Relaxed crystal structures

CaEuIn (Pnma), relaxed in r2SCAN:
{"group": "Pnma", "cell": {"a": 7.306, "b": 5.45, "c": 9.983}, "sites": [["Eu", "4c", 0.0322, 0.25, 0.7024], ["Ca", "4c", 0.177, 0.25, 0.0692], ["In", "4c", 0.2244, 0.25, 0.3939]]}
